Relaxed structures: I4/mmm In(101) on P4/mmm MnPd(001)

5 cells of In(101) on 3 of MnPd(001), with [10-1] along [010]; the film is strained by +3.1% and −1.4% in the plane and −1.2% along its normal. The learned potential PET-MAD placed the film on the substrate, for up to three pairs of terminations. DFT then relaxed up to 6 Å on each side of the interface, with the rest of the substrate held and the rest of the film rigid, and the same atoms of each slab alone.

The interface (In25Mn24Pd24), relaxed in r2SCAN+rVV10:
73
Lattice="4.0187 4.0187 0 -8.0373 4.0187 0 0 0 38.4" pbc="T T F"
Pd -4.019 2.009 6.625
Pd 0 2.009 6.625
Pd -6.028 4.019 6.625
Pd -2.009 4.019 6.625
Pd 2.009 4.019 6.625
Pd -4.019 6.028 6.625
Mn 0 0 8.425
Mn -2.009 2.009 8.425
Mn 2.009 2.009 8.425
Mn -4.019 4.019 8.425
Mn 0 4.019 8.425
Mn -2.009 6.028 8.425
Pd -4.019 2.009 10.225
Pd 0 2.009 10.225
Pd -6.028 4.019 10.225
Pd -2.009 4.019 10.225
Pd 2.009 4.019 10.225
Pd -4.019 6.028 10.225
Mn 0 0 12.024
Mn -2.009 2.009 12.024
Mn 2.009 2.009 12.024
Mn -4.019 4.019 12.024
Mn 0 4.019 12.024
Mn -2.009 6.028 12.024
Pd -4.019 2.009 13.824
Pd 0 2.009 13.824
Pd -6.028 4.019 13.824
Pd -2.009 4.019 13.824
Pd 2.009 4.019 13.824
Pd -4.019 6.028 13.824
Mn -2.012 2.014 15.621
Mn -8.033 4.017 15.622
Mn -4.015 4.019 15.62
Mn -0.002 4.024 15.624
Mn -6.024 6.028 15.623
Mn -2.005 6.028 15.623
Pd -4.013 2.016 17.449
Pd -0.001 2.013 17.444
Pd -6.021 4.024 17.441
Pd -2.007 4.018 17.449
Pd 2.012 4.023 17.438
Pd -4.01 6.026 17.443
Mn 2.007 2.023 19.221
Mn -4.009 4.03 19.246
Mn 0.003 4.019 19.233
Mn 4.015 4.016 19.225
Mn -2.002 6.039 19.233
Mn -1.994 2 19.253
In -4.202 2.199 21.462
In 1.99 3.953 21.456
In -3.753 5.793 21.527
In -6.534 4.538 21.563
In -1.375 3.395 21.681
In -3.165 2.296 24.348
In 0.179 3.054 24.285
In 3.306 3.966 24.265
In -2.294 5.514 24.263
In -5.481 4.739 24.36
In -1.45 1.555 26.981
In 1.765 2.359 26.981
In -3.861 3.966 26.981
In -0.646 4.77 26.981
In -3.057 7.181 26.981
In 0.442 1.027 29.575
In -5.184 2.634 29.575
In -1.97 3.438 29.575
In 1.245 4.242 29.575
In -4.381 5.849 29.575
In -3.302 2.109 32.263
In -0.087 2.913 32.263
In 3.128 3.716 32.263
In -5.713 4.52 32.263
In -2.498 5.324 32.263

The strained slab of I4/mmm In(101) alone (In25), relaxed in r2SCAN+rVV10:
25
Lattice="4.0187 4.0187 0 -8.0373 4.0187 0 0 0 24" pbc="T T F"
In 0.617 1.354 6.627
In -5.005 2.966 6.624
In -1.793 3.768 6.623
In 1.421 4.569 6.623
In -4.202 6.178 6.625
In -3.237 2.33 9.312
In -0.024 3.135 9.313
In 3.192 3.938 9.314
In -5.648 4.741 9.314
In -2.433 5.546 9.313
In -1.35 1.755 11.989
In 1.865 2.559 11.989
In -3.761 4.167 11.989
In -0.546 4.97 11.989
In -2.957 7.381 11.989
In 0.542 1.227 14.583
In -5.085 2.834 14.583
In -1.87 3.638 14.583
In 1.345 4.442 14.583
In -4.281 6.049 14.583
In -3.202 2.309 17.271
In 0.013 3.113 17.271
In 3.228 3.916 17.271
In -5.613 4.72 17.271
In -2.398 5.524 17.271

The interface (In25Mn24Pd24), relaxed in r2SCAN+rVV10:
73
Lattice="4.0187 4.0187 0 -8.0373 4.0187 0 0 0 38.4" pbc="T T F"
Mn 0 0 6.603
Mn -2.009 2.009 6.603
Mn 2.009 2.009 6.603
Mn -4.019 4.019 6.603
Mn 0 4.019 6.603
Mn -2.009 6.028 6.603
Pd -4.019 2.009 8.403
Pd 0 2.009 8.403
Pd -6.028 4.019 8.403
Pd -2.009 4.019 8.403
Pd 2.009 4.019 8.403
Pd -4.019 6.028 8.403
Mn 0 0 10.203
Mn -2.009 2.009 10.203
Mn 2.009 2.009 10.203
Mn -4.019 4.019 10.203
Mn 0 4.019 10.203
Mn -2.009 6.028 10.203
Pd -4.019 2.009 12.002
Pd 0 2.009 12.002
Pd -6.028 4.019 12.002
Pd -2.009 4.019 12.002
Pd 2.009 4.019 12.002
Pd -4.019 6.028 12.002
Mn 0 0 13.802
Mn -2.009 2.009 13.802
Mn 2.009 2.009 13.802
Mn -4.019 4.019 13.802
Mn 0 4.019 13.802
Mn -2.009 6.028 13.802
Pd -4.017 2.009 15.599
Pd 0.003 2.011 15.599
Pd -6.029 4.022 15.597
Pd -2.007 4.018 15.6
Pd 2.008 4.018 15.599
Pd -4.021 6.031 15.597
Mn -0.003 0.006 17.412
Mn -1.999 2.005 17.411
Mn 2.009 2.011 17.431
Mn -4.019 4.023 17.408
Mn 0.004 4.016 17.427
Mn -2.014 6.034 17.405
Pd -4.018 2.025 19.168
Pd -0.002 2.003 19.222
Pd -6.029 4.012 19.185
Pd -2.012 4.022 19.177
Pd 2.013 4.03 19.213
Pd -4.006 6.034 19.183
In -2.156 2.158 21.174
In -3.962 7.948 21.17
In -4.476 4.497 21.336
In -1.658 5.692 21.282
In 0.859 3.177 21.502
In -6.264 3.52 23.887
In 0.172 5.13 23.9
In -5.362 6.626 23.948
In -0.651 1.826 23.967
In -2.953 4.249 23.982
In -4.499 2.709 26.686
In -1.284 3.513 26.686
In 1.93 4.317 26.686
In -6.911 5.12 26.686
In -3.696 5.924 26.686
In -2.608 2.181 29.279
In 0.607 2.985 29.279
In -5.019 4.592 29.279
In -1.804 5.396 29.279
In -4.216 7.807 29.279
In -0.726 1.655 31.968
In -6.352 3.263 31.968
In -3.137 4.066 31.968
In 0.078 4.87 31.968
In -5.548 6.478 31.968
